Relaxed point defects in NaBi3O4Br2 (Cmcm)

Each is one defect in a periodic cell, named by the atoms that it adds and removes. Nearby atoms may have rearranged, and its site needn't be the most stable one. Unless it was free, the lattice is the bulk crystal's, which may come from another functional.

O in place of one Bi atom (Bi17Br12Na6O25, charge -2, atomic moments summing to 0.8 μB), loosely relaxed in r2SCAN:
60
Lattice="-8.371 -6.3583 0 8.371 -6.3583 0 0 0 11.109" pbc="T T T"
Bi 2.813 -8.449 0.011
Br -5.51 -6.428 0.007
Br 0.013 -6.37 0.017
Bi -2.794 -4.287 0.073
Bi 2.824 -4.302 0.07
O -1.4 -9.755 1.202
O 1.438 -9.654 1.245
O -4.095 -9.552 1.354
O 4.126 -9.547 1.398
O -1.336 -3.193 1.361
O 1.341 -3.24 1.353
Na 0.049 -8.375 2.68
Na -5.654 -8.344 2.748
Br 2.801 -6.273 2.736
Br -2.837 -6.119 2.749
Br 0.025 -0.095 2.729
Bi -2.749 -10.592 2.762
Na 5.571 -8.345 2.845
Bi -0.027 -4.306 2.819
Bi 2.726 -10.638 2.859
O -1.851 -8.946 3.65
O 1.568 -9.322 4.005
O -1.341 -3.189 4.228
O 1.308 -3.24 4.232
O 4.062 -3.231 4.228
O -4.193 -3.292 4.291
Bi -2.966 -8.343 5.342
Bi 2.73 -8.432 5.548
Br -5.539 -6.438 5.521
Br -0.007 -6.375 5.568
Br 5.595 -6.405 5.572
Bi -2.754 -4.312 5.569
Bi 2.752 -4.345 5.574
Bi 0.007 -2.005 5.583
O -1.24 -9.769 5.971
O 4.151 -3.22 6.917
O -1.368 -3.123 6.918
O 1.473 -3.113 6.908
O 1.555 -9.494 6.958
O -4.025 -3.179 6.954
O -1.253 -9.945 7.293
Bi 0.259 -8.51 8.277
Bi -5.511 -8.439 8.323
Bi 5.626 -8.422 8.318
Na -5.489 -4.421 8.286
Na 0.039 -4.362 8.346
Br -2.777 -6.361 8.384
Br 2.79 -6.301 8.409
Na 5.436 -4.571 8.404
Br 0.086 -0.144 8.352
O -1.251 -9.562 9.732
O 1.441 -9.568 9.734
O -1.417 -3.176 9.773
O 1.508 -3.161 9.776
O 4.193 -3.19 9.782
O -4.102 -3.132 9.807
Bi 0.053 -10.776 11.047
Bi -2.673 -8.49 11.017
Br 5.585 -6.389 11.093
Bi 0.024 -2.077 11.076

O in place of one Bi atom (Bi17Br12Na6O25, charge -4, atomic moments summing to 0.8 μB), loosely relaxed in r2SCAN:
60
Lattice="-8.371 -6.3583 0 8.371 -6.3583 0 0 0 11.109" pbc="T T T"
Bi 2.695 -8.52 0.032
Bi -2.754 -8.435 0.013
Bi -2.878 -4.301 0.034
Br -5.638 -6.411 0.075
Br -0.004 -6.372 0.139
Bi 2.784 -4.244 0.076
O -1.484 -9.645 1.331
O -1.411 -3.223 1.31
O 1.364 -9.713 1.354
O 4.052 -9.619 1.373
O -4.168 -9.496 1.416
O 1.267 -3.17 1.358
Br 7.804 -6.504 2.516
Na -0.018 -8.449 2.81
Na 5.473 -8.369 2.762
Na -5.633 -8.26 2.841
Br -2.819 -6.274 2.801
Br 2.747 -6.3 2.784
Bi -0.072 -4.266 2.797
Bi 5.538 -4.221 2.911
Bi -5.711 -4.372 2.988
O -6.789 -6.673 4.05
O 1.535 -9.39 4.116
O -1.632 -9.321 4.065
O -1.334 -3.069 4.15
O 1.303 -3.229 4.2
O -4.207 -3.248 4.282
O 4.124 -3.158 4.331
Bi 0.161 -1.732 5.345
Bi 2.696 -8.416 5.608
Br -0.009 -6.265 5.62
Br 5.54 -6.248 5.647
Bi -2.714 -4.179 5.572
Bi 2.77 -4.228 5.608
Bi -2.698 -8.398 5.655
Br -5.3 -6.156 6.076
O 1.474 -2.884 6.827
O 4.279 -9.461 6.942
O -1.44 -2.958 6.89
O -1.446 -9.408 7.021
O 1.476 -9.358 7.036
O 4.107 -3.146 7.01
Bi -0.003 -8.439 8.221
Na 0.01 -4.193 8.214
Bi 5.581 -8.353 8.303
Na 5.596 -4.371 8.323
Na -5.593 -4.318 8.313
Bi -5.546 -8.34 8.359
Br 2.686 -6.137 8.418
Br -0.02 -0.04 8.357
Br -2.686 -6.25 8.497
O -1.499 -3.162 9.743
O 1.301 -9.591 9.797
O -4.229 -9.481 9.835
O -1.364 -9.526 9.797
O 4.195 -9.482 9.792
O 1.441 -3.129 9.76
Br 5.411 -6.309 11.009
Bi -0.063 -10.727 11.107
Bi -0.068 -2.058 11.059

Br in place of one O atom (Bi18Br13Na6O23, charge +1), loosely relaxed in r2SCAN:
60
Lattice="-8.371 -6.3583 0 8.371 -6.3583 0 0 0 11.109" pbc="T T T"
Bi -2.707 -4.337 0.03
Bi 2.79 -4.32 0.035
Bi 0.043 -2.065 0.012
Br -5.528 -6.413 0.075
O 1.587 -9.801 1.169
O -1.462 -9.632 1.311
O 4.229 -3.223 1.326
O -4.143 -3.24 1.383
O -1.313 -3.211 1.364
O 1.344 -3.238 1.358
Na -0.533 -7.805 2.263
Bi -5.393 -4.428 2.649
Br 2.888 -6.21 2.748
Na -5.601 -8.341 2.764
Na 5.589 -8.332 2.824
Br -2.859 -6.325 2.827
Bi 0.004 -4.299 2.812
Bi 5.532 -4.35 2.759
Br 0.001 -0.008 2.789
Br 1.133 -9.033 3.834
O -1.354 -3.214 4.232
O 1.319 -3.198 4.207
O 4.172 -3.208 4.192
O -1.596 -9.71 4.307
O -4.295 -3.261 4.344
Bi 2.76 -4.301 5.509
Bi -2.855 -8.455 5.588
Br 5.591 -6.357 5.624
Br -5.589 -6.349 5.556
Bi -2.745 -4.323 5.592
Bi 0.002 -2.045 5.588
Bi -0.158 -10.75 5.685
Br -0.019 -6.223 5.692
Bi 2.987 -8.344 5.837
O 1.366 -9.514 6.846
O 4.125 -3.185 6.906
O -1.421 -3.12 6.927
O 1.463 -3.12 6.893
O -1.365 -9.532 6.963
O -4.06 -3.177 7.041
Br 0.023 -12.657 8.309
Bi -5.568 -8.421 8.326
Bi 0.023 -8.407 8.332
Na -5.563 -4.449 8.342
Na 0.04 -4.389 8.309
Br -2.815 -6.359 8.363
Br 2.833 -6.393 8.364
Na 5.562 -4.433 8.359
Bi -2.703 -2.053 8.417
O -1.325 -9.508 9.742
O 1.345 -9.525 9.698
O 4.14 -3.185 9.741
O -4.074 -3.192 9.807
O -1.386 -3.178 9.787
O 1.473 -3.136 9.775
Bi -2.814 -8.47 11.023
Bi 2.813 -8.491 11.041
Br 0.027 -6.338 11.025
Bi -0.013 -10.721 11.083
Br 5.589 -6.388 11.105

Br in place of one Na atom (Bi18Br13Na5O24, charge +2), relaxed in r2SCAN:
60
Lattice="-8.371 -6.3583 0 8.371 -6.3583 0 0 0 11.109" pbc="T T T"
Bi -0.001 -2.06 0.024
O -4.121 -9.584 1.328
O -1.339 -3.254 1.34
O 1.336 -3.251 1.342
O -4.254 -3.231 1.315
O -1.427 -9.586 1.36
O 1.428 -9.58 1.37
Br -0.002 -9.311 2.79
Na -5.622 -8.355 2.776
Na 5.616 -8.351 2.765
Br -2.899 -6.275 2.779
Br 2.897 -6.274 2.777
Bi -5.383 -4.412 2.765
Bi -0.003 -4.366 2.778
Bi 5.378 -4.411 2.772
Br -0.003 -0.17 2.78
O -4.107 -9.585 4.239
O -1.411 -9.575 4.174
O 1.4 -9.58 4.184
O 4.101 -9.58 4.226
O -1.344 -3.245 4.208
O 1.334 -3.25 4.212
Bi -0.004 -2.055 5.528
Bi -2.833 -8.363 5.617
Bi 2.824 -8.363 5.61
Br -5.598 -6.282 5.57
Br 5.588 -6.287 5.567
Bi -2.762 -4.276 5.573
Bi 2.753 -4.278 5.582
Bi -0.003 -10.734 5.719
Br -0.002 -6.321 5.656
O -1.364 -9.48 6.89
O 1.357 -9.483 6.891
O -4.262 -9.419 6.911
O 4.255 -9.414 6.901
O -1.45 -3.093 6.902
O 1.443 -3.086 6.904
Br -0.004 -12.529 8.333
Bi -5.615 -8.333 8.337
Bi -0.002 -8.341 8.334
Bi 5.611 -8.333 8.331
Br -2.805 -6.4 8.326
Br 2.802 -6.4 8.329
Na -5.534 -4.339 8.329
Na -0.002 -4.339 8.319
Na 5.531 -4.339 8.334
O -1.359 -9.48 9.767
O 1.357 -9.478 9.769
O -4.26 -9.423 9.761
O 4.259 -9.426 9.752
O -1.445 -3.092 9.755
O 1.442 -3.098 9.757
Bi -0.003 -10.722 10.96
Br 0.001 -6.327 11.003
Bi -2.828 -8.371 11.057
Bi 2.827 -8.371 11.051
Br -5.595 -6.294 11.104
Br 5.592 -6.285 11.098
Bi -2.753 -4.286 11.078
Bi 2.753 -4.284 11.086

Br in place of one Na atom (Bi18Br13Na5O24, charge +4), loosely relaxed in r2SCAN:
60
Lattice="-8.371 -6.3583 0 8.371 -6.3583 0 0 0 11.109" pbc="T T T"
Br 5.59 -6.293 0.008
Bi -0.002 -2.059 0.03
O -4.041 -9.63 1.299
O 4.039 -9.621 1.301
O -1.35 -3.249 1.345
O 1.346 -3.245 1.347
O -1.245 -9.544 1.536
O 1.237 -9.55 1.536
Br -0.001 -12.705 2.776
Br -0.002 -9.011 2.776
Na -5.576 -8.387 2.779
Na 5.568 -8.382 2.77
Br -2.927 -6.239 2.774
Br 2.924 -6.239 2.783
Bi -5.372 -4.482 2.774
Bi 5.368 -4.481 2.778
Bi -0.003 -4.358 2.777
O -1.241 -9.548 4.016
O 1.24 -9.543 4.014
O -1.352 -3.241 4.207
O 1.344 -3.247 4.21
O -4.042 -9.619 4.251
O 4.034 -9.628 4.253
Br -5.595 -6.29 5.549
Bi -0.003 -2.057 5.525
Br 5.59 -6.274 5.56
Bi -2.734 -4.287 5.581
Bi 2.731 -4.285 5.584
Bi -0.004 -10.77 5.707
Bi 2.883 -8.354 5.672
Bi -2.889 -8.349 5.67
Br 0.001 -6.355 5.65
O -1.378 -9.509 6.839
O 1.376 -9.516 6.842
O -4.296 -9.392 6.916
O 4.294 -9.394 6.917
O -1.425 -3.105 6.904
O 1.423 -3.101 6.907
Br -0.002 -12.458 8.331
Bi -0.003 -8.386 8.331
Bi -5.679 -8.317 8.333
Bi 5.675 -8.318 8.331
Br -2.756 -6.499 8.333
Br 2.751 -6.497 8.33
Na -0.001 -4.372 8.332
Na -5.501 -4.339 8.329
Na 5.495 -4.341 8.321
O -4.298 -9.398 9.743
O 4.291 -9.396 9.744
O -1.381 -9.519 9.817
O 1.373 -9.511 9.82
O -1.427 -3.103 9.757
O 1.421 -3.105 9.759
Bi -0.001 -10.772 10.953
Bi -2.886 -8.357 10.989
Bi 2.884 -8.352 10.991
Br -0.006 -6.358 11.014
Br -5.594 -6.275 11.103
Bi -2.737 -4.288 11.078
Bi 2.729 -4.29 11.08

Br in place of one Na atom (Bi18Br13Na5O24, charge -2), loosely relaxed in r2SCAN:
60
Lattice="-8.371 -6.3583 0 8.371 -6.3583 0 0 0 11.109" pbc="T T T"
Br 5.592 -6.46 0.018
Bi -2.825 -4.301 0.01
Bi -2.714 -8.456 0.079
O 1.443 -9.66 1.243
O -1.535 -9.841 1.256
O 4.105 -9.574 1.346
O -1.358 -3.287 1.327
O 1.365 -3.238 1.303
O 4.228 -3.223 1.37
Na -5.605 -8.373 2.782
Na 5.582 -8.405 2.776
Br -0.323 -7.32 2.776
Br -3.397 -6.305 2.781
Br 2.958 -6.247 2.776
Bi 0.02 -4.4 2.776
Bi 5.531 -4.428 2.779
Bi -5.658 -4.313 2.776
Br 0.028 -0.125 2.776
O 4.104 -9.575 4.204
O -1.359 -3.286 4.225
O 4.227 -3.224 4.19
O -1.537 -9.839 4.301
O 1.444 -9.663 4.311
O 1.363 -3.245 4.255
Bi -2.717 -8.456 5.481
Br 5.596 -6.465 5.535
Bi -2.826 -4.302 5.541
Bi 0.013 -10.709 5.581
Bi 2.739 -8.431 5.556
Bi 2.81 -4.275 5.568
Bi -0.007 -2.101 5.577
Br -5.642 -6.341 5.685
Br 0.063 -6.09 6.015
O -1.316 -9.473 6.903
O 1.347 -9.49 6.936
O 4.214 -9.48 6.893
O -4.188 -9.437 6.88
O -1.477 -3.142 6.905
O 1.488 -3.086 6.924
Bi 0.011 -8.365 8.332
Bi 5.557 -8.387 8.33
Bi -5.52 -8.339 8.333
Br 8.299 -6.379 8.332
Br -2.893 -6.346 8.33
Br 3.009 -6.311 8.333
Na -5.576 -4.37 8.33
Na 0.015 -4.324 8.333
Na 5.592 -4.308 8.336
O 1.349 -9.491 9.725
O 1.487 -3.088 9.741
O -1.315 -9.473 9.764
O 4.214 -9.482 9.766
O -4.188 -9.431 9.789
O -1.477 -3.136 9.756
Br 0.067 -6.087 10.648
Br -5.639 -6.339 10.978
Bi 0.014 -10.709 11.083
Bi 2.74 -8.43 11.104
Bi 2.811 -4.272 11.099
Bi -0.007 -2.098 11.087

Br in place of one Na atom (Bi18Br13Na5O24, charge +3, atomic moments summing to 0.9 μB), relaxed in r2SCAN:
60
Lattice="-8.371 -6.3583 0 8.371 -6.3583 0 0 0 11.109" pbc="T T T"
Br 5.588 -6.292 0.002
Bi -0.002 -2.058 0.018
O -4.091 -9.599 1.319
O 4.087 -9.597 1.311
O -1.344 -3.241 1.343
O 1.341 -3.235 1.348
O -1.362 -9.57 1.418
O 1.359 -9.567 1.422
Br -0.001 -12.713 2.776
Br -0.002 -9.218 2.777
Na -5.595 -8.346 2.783
Na 5.591 -8.347 2.77
Br -2.922 -6.25 2.773
Br 2.916 -6.249 2.779
Bi -5.374 -4.434 2.771
Bi -0.002 -4.355 2.777
Bi 5.369 -4.434 2.78
O -1.363 -9.567 4.129
O 1.356 -9.569 4.133
O -4.091 -9.596 4.241
O 4.084 -9.599 4.234
O -1.346 -3.235 4.205
O 1.339 -3.24 4.21
Bi -0.004 -2.058 5.535
Bi -2.849 -8.373 5.636
Bi 2.841 -8.376 5.632
Br -5.593 -6.289 5.551
Br 5.587 -6.283 5.559
Bi -2.746 -4.283 5.572
Bi 2.741 -4.282 5.578
Bi -0.003 -10.748 5.712
Br 0 -6.334 5.664
O -1.368 -9.498 6.875
O 1.364 -9.503 6.876
O -4.275 -9.413 6.911
O 4.272 -9.412 6.906
O -1.437 -3.103 6.903
O 1.432 -3.097 6.906
Br -0.002 -12.504 8.331
Bi -0.002 -8.363 8.331
Bi -5.641 -8.331 8.334
Bi 5.637 -8.331 8.329
Br -2.795 -6.457 8.332
Br 2.787 -6.458 8.329
Na -0.001 -4.371 8.33
Na -5.522 -4.346 8.329
Na 5.518 -4.346 8.331
O -1.369 -9.504 9.785
O 1.364 -9.499 9.785
O -4.276 -9.413 9.756
O 4.271 -9.413 9.751
O -1.436 -3.099 9.755
O 1.432 -3.102 9.759
Bi -0.001 -10.747 10.95
Bi -2.846 -8.377 11.03
Bi 2.844 -8.373 11.025
Br -0.005 -6.34 11
Br -5.591 -6.283 11.101
Bi -2.746 -4.283 11.083
Bi 2.741 -4.283 11.09

Br in place of one Na atom (Bi18Br13Na5O24, charge +1, atomic moments summing to 0.9 μB), loosely relaxed in r2SCAN:
60
Lattice="-8.371 -6.3583 0 8.371 -6.3583 0 0 0 11.109" pbc="T T T"
Bi 2.729 -4.302 0.001
Bi -0.019 -2.064 0.015
O -1.634 -9.791 1.137
O 4.111 -9.551 1.319
O -1.352 -3.253 1.342
O 4.158 -3.202 1.344
O 1.442 -9.475 1.389
O 1.309 -3.24 1.35
Bi 5.4 -4.364 2.743
Br 0.001 -9.112 2.777
Na -5.641 -8.323 2.786
Na 5.635 -8.322 2.765
Br -2.892 -6.29 2.763
Br 2.888 -6.292 2.788
Bi -5.402 -4.367 2.808
Bi -0.003 -4.372 2.775
Br 0 -0.081 2.777
O -4.115 -9.549 4.232
O -1.445 -9.477 4.169
O 1.346 -3.253 4.21
O -4.164 -3.203 4.208
O -1.315 -3.24 4.201
O 1.628 -9.795 4.414
Bi 0.014 -2.064 5.537
Bi 2.839 -8.433 5.64
Bi -2.842 -8.317 5.598
Br -5.593 -6.354 5.556
Br 5.596 -6.303 5.568
Bi -2.734 -4.302 5.551
Bi 2.783 -4.282 5.56
Bi -0.004 -10.688 5.684
Br 0.025 -6.3 5.651
O -4.255 -9.422 6.899
O -1.367 -9.416 6.859
O -4.11 -3.14 6.919
O -1.44 -3.112 6.891
O 1.448 -3.116 6.909
O 1.329 -9.501 6.984
Br -0.004 -12.577 8.332
Bi -5.61 -8.363 8.33
Bi 5.606 -8.363 8.33
Bi -0.002 -8.32 8.331
Br -2.826 -6.346 8.327
Br 2.82 -6.348 8.336
Na -0.001 -4.37 8.33
Na 5.544 -4.349 8.28
Na -5.548 -4.349 8.384
O -1.334 -9.499 9.678
O 4.106 -3.14 9.742
O 1.363 -9.417 9.806
O 4.251 -9.421 9.762
O -1.452 -3.116 9.751
O 1.436 -3.11 9.769
Bi -0.005 -10.687 10.979
Bi -2.844 -8.431 11.022
Br -0.026 -6.302 11.01
Bi 2.839 -8.317 11.064
Br 5.587 -6.356 11.107
Br -5.604 -6.305 11.095
Bi -2.787 -4.283 11.099

Br in place of one Na atom (Bi18Br13Na5O24, charge -1, atomic moments summing to 0.8 μB), relaxed in r2SCAN:
60
Lattice="-8.371 -6.3583 0 8.371 -6.3583 0 0 0 11.109" pbc="T T T"
Bi 0.017 -10.727 0.004
Bi -2.742 -8.499 0.025
Br 5.561 -6.449 0.016
Bi -2.796 -4.268 0
Bi 2.778 -4.277 0.006
O -1.564 -9.866 1.255
O 1.452 -9.649 1.295
O 4.114 -9.565 1.345
O -1.347 -3.214 1.334
O 1.341 -3.198 1.332
O 4.202 -3.224 1.367
Na 5.573 -8.362 2.775
Na -5.594 -8.339 2.78
Br -0.414 -7.458 2.78
Br -3.044 -6.282 2.777
Br 2.812 -6.302 2.776
Bi 5.498 -4.435 2.778
Bi -5.625 -4.307 2.776
Bi 0.016 -4.3 2.777
Br 0.012 -0.081 2.777
O 4.113 -9.567 4.206
O -1.348 -3.211 4.218
O 1.339 -3.204 4.226
O 4.201 -3.224 4.193
O -1.566 -9.867 4.303
O 1.45 -9.647 4.257
Bi -2.744 -8.501 5.534
Br 5.562 -6.454 5.536
Bi 0.017 -10.727 5.55
Bi 2.753 -8.428 5.563
Br -5.576 -6.377 5.575
Bi -2.796 -4.269 5.552
Bi 2.778 -4.28 5.552
Bi -0.005 -2.045 5.585
Br 0.028 -6.103 5.96
O -4.201 -9.491 6.896
O -1.308 -9.522 6.907
O 1.353 -9.512 6.909
O 4.225 -9.471 6.899
O -1.465 -3.102 6.907
O 1.482 -3.077 6.908
Bi -5.523 -8.361 8.333
Bi 0.017 -8.407 8.332
Bi 5.553 -8.357 8.33
Br -2.898 -6.353 8.331
Br 2.946 -6.335 8.334
Na -5.568 -4.374 8.33
Na 5.593 -4.372 8.337
Na 0.009 -4.315 8.332
Br -0.005 -0.004 8.331
O -4.202 -9.485 9.773
O -1.309 -9.521 9.76
O 1.352 -9.511 9.752
O 4.225 -9.472 9.76
O -1.465 -3.096 9.755
O 1.481 -3.08 9.756
Br 0.03 -6.1 10.705
Bi 2.754 -8.428 11.098
Br -5.575 -6.377 11.086
Bi -0.005 -2.043 11.078

Br in place of one Bi atom (Bi17Br13Na6O24, charge +2), loosely relaxed in r2SCAN:
60
Lattice="-8.371 -6.3583 0 8.371 -6.3583 0 0 0 11.109" pbc="T T T"
Br 0 -6.478 0.014
Bi -0.002 -10.688 0.069
Br -5.59 -6.367 0.088
Br 5.579 -6.364 0.092
O -4.221 -3.337 1.332
O -1.343 -3.277 1.329
O 1.339 -3.275 1.331
O 4.219 -3.338 1.332
O -1.473 -9.6 1.385
O 1.47 -9.604 1.384
Na -5.595 -8.358 2.735
Na 5.588 -8.354 2.734
Na -0.001 -8.268 2.686
Bi -5.538 -4.401 2.702
Bi 5.536 -4.398 2.706
Br -2.833 -6.376 2.791
Br 2.823 -6.379 2.793
Bi -0.004 -4.313 2.796
Br -0.003 -0.001 2.805
O 4.029 -9.551 4.175
O -4.037 -9.548 4.175
O -1.351 -3.184 4.201
O 1.343 -3.188 4.201
O -1.256 -9.524 4.359
O 1.243 -9.518 4.361
Br -0.004 -10.052 5.548
Br 5.518 -6.419 5.549
Bi -2.784 -4.252 5.518
Bi 2.778 -4.252 5.518
Bi -2.951 -8.272 5.569
Bi 2.942 -8.273 5.568
Br -5.527 -6.42 5.552
Br -0.003 -6.284 5.591
Bi -0.003 -2.004 5.569
O -1.234 -9.451 6.814
O 1.225 -9.457 6.815
O -4.21 -9.453 6.894
O 4.204 -9.449 6.894
O -1.472 -3.113 6.89
O 1.467 -3.111 6.889
Br -2.753 -6.44 8.322
Br 2.747 -6.437 8.321
Na -5.602 -4.408 8.3
Na -0.002 -4.361 8.272
Na 5.595 -4.408 8.301
Bi -5.614 -8.398 8.36
Bi 5.608 -8.397 8.36
Br -0.005 -0.014 8.354
Bi -0.003 -8.307 8.525
O -1.355 -9.509 9.771
O 1.349 -9.505 9.772
O -4.113 -3.197 9.758
O -1.441 -3.171 9.751
O 1.435 -3.175 9.752
O 4.106 -3.193 9.758
Bi -2.853 -8.471 11.088
Bi 2.849 -8.471 11.088
Bi -2.744 -4.367 11.096
Bi 2.74 -4.366 11.098
Bi -0.003 -2.092 11.093

Br in place of one Bi atom (Bi17Br13Na6O24, charge -2), loosely relaxed in r2SCAN:
60
Lattice="-8.371 -6.3583 0 8.371 -6.3583 0 0 0 11.109" pbc="T T T"
Bi 0.002 -10.589 0.038
Bi -2.827 -8.395 0.036
Bi 2.682 -4.201 0.046
Bi 2.817 -8.366 0.05
Bi -2.661 -4.087 0.1
Br 0.007 -6.377 0.303
O 1.47 -2.865 1.113
O -1.604 -2.563 1.054
O 4.09 -9.556 1.429
O -1.41 -9.513 1.38
O 1.441 -9.544 1.385
O 4.299 -3.288 1.367
Na -5.573 -8.437 2.743
Br -8.298 -6.309 2.73
Na 0.04 -8.255 2.833
Na 5.565 -8.322 2.849
Br -3.272 -6.681 2.826
Br 2.987 -6.515 2.828
Br -0.551 -4.717 2.815
Bi 5.651 -4.357 2.751
Bi -5.587 -4.325 2.78
O -1.238 -3.548 4.127
O -1.396 -9.58 4.219
O 4.335 -3.372 4.232
O 1.501 -9.563 4.253
O -4.17 -3.305 4.276
O 1.582 -3.135 4.26
Bi 0.122 -2.175 5.422
Br 5.636 -6.437 5.507
Bi 2.772 -4.358 5.485
Bi 0.024 -10.671 5.559
Bi -2.8 -8.499 5.572
Bi 2.849 -8.478 5.634
Bi -2.821 -4.463 5.585
Br 0.025 -6.488 5.713
Br -5.623 -6.286 5.683
O -1.478 -3.189 6.728
O -1.341 -9.535 6.931
O 1.347 -9.519 6.949
O 1.406 -3.184 6.882
O 4.091 -3.194 6.904
O -4.128 -3.279 6.972
Br -0.027 -12.635 8.206
Na -0.017 -4.428 8.208
Bi -5.637 -8.43 8.3
Bi -0.003 -8.385 8.331
Bi -2.729 -2.079 8.277
Br -2.708 -6.358 8.368
Br 2.745 -6.419 8.363
Na 5.547 -4.344 8.417
Na -5.568 -4.367 8.463
O -1.378 -3.181 9.575
O 1.413 -3.217 9.594
O -4.295 -9.415 9.81
O -1.352 -9.43 9.8
O 1.35 -9.414 9.814
O 4.306 -9.39 9.844
Br -5.558 -6.143 10.916
Br 5.576 -6.121 10.852
Bi 0.04 -1.913 10.971

Br in place of one Bi atom (Bi17Br13Na6O24, charge -4), loosely relaxed in r2SCAN:
60
Lattice="-8.371 -6.3583 0 8.371 -6.3583 0 0 0 11.109" pbc="T T T"
Bi -0.016 -10.605 0.013
Bi 2.817 -8.399 0.016
Bi -2.667 -4.226 0.063
Bi 2.564 -4.205 0.214
O -1.425 -2.978 1.195
O 1.582 -2.667 1.195
O -1.414 -9.483 1.324
O 1.439 -9.536 1.354
O -4.268 -3.26 1.36
O 4.294 -3.294 1.378
Br 0.517 -5.495 2.665
Br -0.017 -12.646 2.779
Na -5.492 -8.276 2.813
Na -0.004 -8.23 2.779
Br 3.622 -6.632 2.806
Br -3.104 -6.511 2.782
Bi -5.598 -4.325 2.772
Bi 5.656 -4.316 2.773
Na -2.678 -2.141 2.802
O -1.409 -9.494 4.211
O 1.443 -9.535 4.184
O -4.266 -3.294 4.214
O 4.303 -3.312 4.196
O -1.421 -3.048 4.375
O 1.571 -2.77 4.379
Bi 2.61 -4.235 5.407
Bi -0.008 -10.622 5.521
Bi 2.821 -8.425 5.549
Bi -2.683 -4.269 5.522
Bi -2.86 -8.456 5.59
Bi -0.018 -2.014 5.577
Br -5.625 -6.188 5.684
Br 5.61 -6.189 5.756
Br -0.096 -6.375 5.956
O -1.42 -9.537 6.891
O 1.337 -9.481 6.867
O 4.247 -9.475 6.883
O 4.001 -3.167 6.861
O -1.473 -3.156 7
O 1.326 -3.246 6.968
Br 0.02 -12.51 8.326
Bi -0.054 -8.392 8.315
Bi 5.585 -8.38 8.336
Br -2.987 -6.487 8.311
Br 2.793 -6.448 8.321
Na -0.082 -4.434 8.341
Na 5.457 -4.396 8.339
Na -5.58 -4.336 8.349
Bi 2.646 -2.132 8.347
O -1.422 -9.514 9.75
O 1.304 -3.211 9.737
O -1.471 -3.125 9.684
O 4.245 -9.453 9.801
O 1.322 -9.439 9.788
O 3.984 -3.165 9.82
Br -0.13 -6.35 10.572
Br 5.586 -6.167 10.905
Br -5.602 -6.136 10.942
Bi -2.875 -8.45 11.07
Bi -0.023 -1.946 11.097

Br in place of one Bi atom (Bi17Br13Na6O24, charge +1, atomic moments summing to 0.9 μB), loosely relaxed in r2SCAN:
60
Lattice="-8.371 -6.3583 0 8.371 -6.3583 0 0 0 11.109" pbc="T T T"
Bi -0.002 -10.708 0.03
Br -0.005 -6.448 0.022
Bi -2.775 -4.36 0.02
Bi 2.769 -4.36 0.022
Br -5.58 -6.391 0.058
Br 5.574 -6.389 0.062
O -1.457 -9.622 1.345
O 1.454 -9.624 1.344
O -1.344 -3.275 1.344
O 1.34 -3.271 1.346
O -4.243 -3.303 1.353
O 4.24 -3.307 1.355
Na -0.001 -8.27 2.643
Na -5.595 -8.353 2.748
Na 5.593 -8.352 2.746
Br -2.815 -6.384 2.784
Br 2.808 -6.383 2.787
Bi -5.587 -4.36 2.765
Bi 5.584 -4.359 2.769
Bi -0.002 -4.317 2.805
Br -0.003 -0.031 2.782
O -4.099 -9.56 4.203
O 4.094 -9.561 4.198
O -1.414 -9.484 4.216
O 1.408 -9.486 4.216
O -1.343 -3.193 4.211
O 1.337 -3.196 4.212
Br -0.002 -9.873 5.484
Bi -2.774 -4.272 5.528
Bi 2.767 -4.271 5.53
Bi -2.94 -8.309 5.582
Bi 2.934 -8.309 5.577
Br -5.553 -6.407 5.552
Br 5.542 -6.408 5.555
Br -0.002 -6.293 5.6
Bi -0.002 -2.005 5.577
O -4.236 -9.478 6.907
O -1.329 -9.456 6.869
O 1.321 -9.454 6.869
O 4.23 -9.474 6.903
O -1.458 -3.116 6.897
O 1.452 -3.114 6.898
Br -2.782 -6.387 8.342
Br 2.769 -6.387 8.342
Na -5.599 -4.412 8.291
Na -0.005 -4.366 8.295
Na 5.591 -4.414 8.296
Bi -5.612 -8.41 8.367
Bi 5.605 -8.41 8.365
Br -0.006 -0.059 8.354
Bi -0.005 -8.35 8.453
O -1.349 -9.523 9.753
O 1.341 -9.518 9.752
O -4.124 -3.198 9.768
O -1.453 -3.184 9.768
O 1.444 -3.189 9.767
O 4.116 -3.193 9.771
Bi -2.827 -8.476 11.089
Bi 2.823 -8.476 11.086
Bi -0.003 -2.098 11.097

Br in place of one Bi atom (Bi17Br13Na6O24, charge -1, atomic moments summing to 0.8 μB), loosely relaxed in r2SCAN:
60
Lattice="-8.371 -6.3583 0 8.371 -6.3583 0 0 0 11.109" pbc="T T T"
Bi 0.01 -10.61 0.025
Bi -2.81 -8.423 0.034
Bi 2.801 -8.364 0.016
Bi 2.727 -4.254 0.054
Br -0.029 -6.299 0.328
O -1.464 -2.909 1.188
O 1.518 -2.932 1.152
O 1.459 -9.554 1.359
O 4.12 -9.56 1.366
O -1.404 -9.545 1.366
O 4.317 -3.316 1.36
Br -8.292 -6.343 2.749
Na -5.542 -8.443 2.769
Na 0.04 -8.29 2.812
Na 5.517 -8.269 2.801
Br -3.212 -6.644 2.814
Br 2.959 -6.497 2.812
Br -0.591 -4.431 2.798
Bi 5.658 -4.374 2.767
Bi -5.574 -4.319 2.765
O -1.278 -3.368 4.112
O -1.397 -9.59 4.216
O 1.493 -9.582 4.234
O 4.329 -3.362 4.225
O -4.185 -3.27 4.243
O 1.551 -3.091 4.306
Bi 0.022 -10.669 5.549
Br 5.627 -6.428 5.525
Bi 2.765 -4.334 5.499
Bi 0.155 -2.093 5.517
Bi -2.795 -8.486 5.561
Bi 2.82 -8.448 5.598
Br 0.002 -6.455 5.551
Bi -2.844 -4.41 5.59
Br -5.598 -6.273 5.706
O -1.466 -3.163 6.751
O -1.342 -9.534 6.923
O 1.333 -9.495 6.928
O -4.136 -3.237 6.943
O 1.422 -3.167 6.937
O 4.103 -3.181 6.9
Br -0.039 -12.664 8.257
Bi -5.599 -8.428 8.323
Bi -0.018 -8.38 8.319
Bi 5.625 -8.419 8.285
Br 2.746 -6.396 8.347
Br -2.694 -6.299 8.346
Na -0.033 -4.403 8.251
Na -5.604 -4.361 8.408
Na 5.555 -4.367 8.393
O 1.417 -3.202 9.64
O -1.432 -3.168 9.656
O -4.274 -9.464 9.806
O -1.349 -9.455 9.783
O 1.329 -9.413 9.79
O 4.258 -9.427 9.793
Br -5.575 -6.174 10.921
Br 5.608 -6.295 10.988
Bi 0.107 -1.988 11.003
Bi -2.772 -4.228 11.104
